Relaxed surfaces of NaNi4As3 (P4/mmm)

Miller indices refer to the conventional cell with roughly a = 4.0 Å, c = 7.8 Å. A slab's termination, or an adsorbate's site, needn't be the most stable one. Unless it was free, the lattice is the bulk crystal's, which may come from another functional.

A (001) slab (6 As, 2 Na and 8 Ni atoms), relaxed in r2SCAN:
16
Lattice="5.5782 0 0 0 5.5782 0 0 0 22.457" pbc="T T F"
Na 0 0 7.474
As 2.789 0 8.583
As 0 2.789 8.583
Ni 1.401 1.401 9.877
Ni 4.177 1.401 9.877
Ni 1.401 4.177 9.877
Ni 4.177 4.177 9.877
As 0 0 11.224
As 2.789 2.789 11.233
Ni 1.388 1.388 12.58
Ni 4.19 1.388 12.58
Ni 1.388 4.19 12.58
Ni 4.19 4.19 12.58
As 2.789 0 13.874
As 0 2.789 13.874
Na 2.789 2.789 14.983

A (001) slab with H added as an adsorbate (6 As, 1 H, 2 Na and 8 Ni atoms), relaxed in r2SCAN with the first 9 atoms held:
17
Lattice="5.5782 0 0 0 5.5782 0 0 0 22.457" pbc="T T F"
Na 0 0 6.224
As 2.789 0 7.333
As 0 2.789 7.333
Ni 1.401 1.401 8.627
Ni 4.177 1.401 8.627
Ni 1.401 4.177 8.627
Ni 4.177 4.177 8.627
As 0 0 9.974
As 2.789 2.789 9.983
Ni 1.452 1.326 11.322
Ni 4.126 1.326 11.322
Ni 1.452 4.252 11.322
Ni 4.126 4.252 11.322
As 0 2.789 12.373
As 2.789 0 12.727
Na 2.789 2.789 13.668
H 0 2.789 13.922

A (001) slab with H added as an adsorbate (6 As, 1 H, 2 Na and 8 Ni atoms), relaxed in r2SCAN with the first 9 atoms held:
17
Lattice="5.5782 0 0 0 5.5782 0 0 0 22.457" pbc="T T F"
Na 0 0 6.224
As 2.789 0 7.333
As 0 2.789 7.333
Ni 1.401 1.401 8.627
Ni 4.177 1.401 8.627
Ni 1.401 4.177 8.627
Ni 4.177 4.177 8.627
As 0 0 9.974
As 2.789 2.789 9.983
Ni 1.419 4.22 11.297
Ni 4.159 4.22 11.297
Ni 1.321 1.445 11.409
Ni 4.257 1.445 11.409
H 0 1.148 12.323
As 2.789 0.03 12.611
As 0 3.06 12.73
Na 2.789 2.835 13.753

A (001) slab with CO added as an adsorbate (6 As, 1 C, 2 Na, 8 Ni and 1 O atoms), relaxed in r2SCAN with the first 9 atoms held:
18
Lattice="5.5782 0 0 0 5.5782 0 0 0 22.457" pbc="T T F"
Na 0 0 6.224
As 2.789 0 7.333
As 0 2.789 7.333
Ni 1.401 1.401 8.627
Ni 4.177 1.401 8.627
Ni 1.401 4.177 8.627
Ni 4.177 4.177 8.627
As 0 0 9.974
As 2.789 2.789 9.983
Ni 1.39 1.39 11.322
Ni 4.19 1.391 11.33
Ni 1.391 4.19 11.33
Ni 4.19 4.19 11.336
As 2.788 0.003 12.611
As 0.003 2.788 12.611
Na 2.774 2.774 13.8
C 4.261 4.259 15.297
O 4.996 4.994 15.745

A (001) slab with CO added as an adsorbate (6 As, 1 C, 2 Na, 8 Ni and 1 O atoms), relaxed in r2SCAN with the first 9 atoms held:
18
Lattice="5.5782 0 0 0 5.5782 0 0 0 22.457" pbc="T T F"
Na 0 0 6.224
As 2.789 0 7.333
As 0 2.789 7.333
Ni 1.401 1.401 8.627
Ni 4.177 1.401 8.627
Ni 1.401 4.177 8.627
Ni 4.177 4.177 8.627
As 0 0 9.974
As 2.789 2.789 9.983
Ni 1.315 1.473 11.232
Ni 1.315 4.105 11.232
Ni 4.137 1.242 11.612
Ni 4.137 4.337 11.612
As 0.004 2.789 12.64
As 2.235 0 12.699
C 4.55 0 12.969
Na 2.72 2.789 13.851
O 4.963 0 14.083

A (001) slab (6 As, 2 Na and 8 Ni atoms), relaxed in HSE06+D4 with the first 9 atoms held:
16
Lattice="5.5782 0 0 0 5.5782 0 0 0 22.457" pbc="T T F"
Na 0 0 6.224
As 2.789 0 7.333
As 0 2.789 7.333
Ni 1.401 1.401 8.627
Ni 4.177 1.401 8.627
Ni 1.401 4.177 8.627
Ni 4.177 4.177 8.627
As 0 0 9.974
As 2.789 2.789 9.983
Ni 1.389 1.389 11.315
Ni 4.189 1.389 11.315
Ni 1.389 4.189 11.315
Ni 4.189 4.189 11.315
As 2.789 0 12.601
As 0 2.789 12.601
Na 2.789 2.789 13.738

A (001) slab with CO added as an adsorbate (6 As, 1 C, 2 Na, 8 Ni and 1 O atoms), relaxed in HSE06+D4 with the first 9 atoms held:
18
Lattice="5.5782 0 0 0 5.5782 0 0 0 22.457" pbc="T T F"
Na 0 0 6.224
As 2.789 0 7.333
As 0 2.789 7.333
Ni 1.401 1.401 8.627
Ni 4.177 1.401 8.627
Ni 1.401 4.177 8.627
Ni 4.177 4.177 8.627
As 0 0 9.974
As 2.789 2.789 9.983
Ni 1.264 1.5 11.158
Ni 1.264 4.078 11.158
Ni 4.073 1.235 11.56
Ni 4.073 4.343 11.56
As 2.14 0 12.587
As 5.55 2.789 12.574
C 4.538 0 12.879
Na 2.661 2.789 13.812
O 4.898 0 14
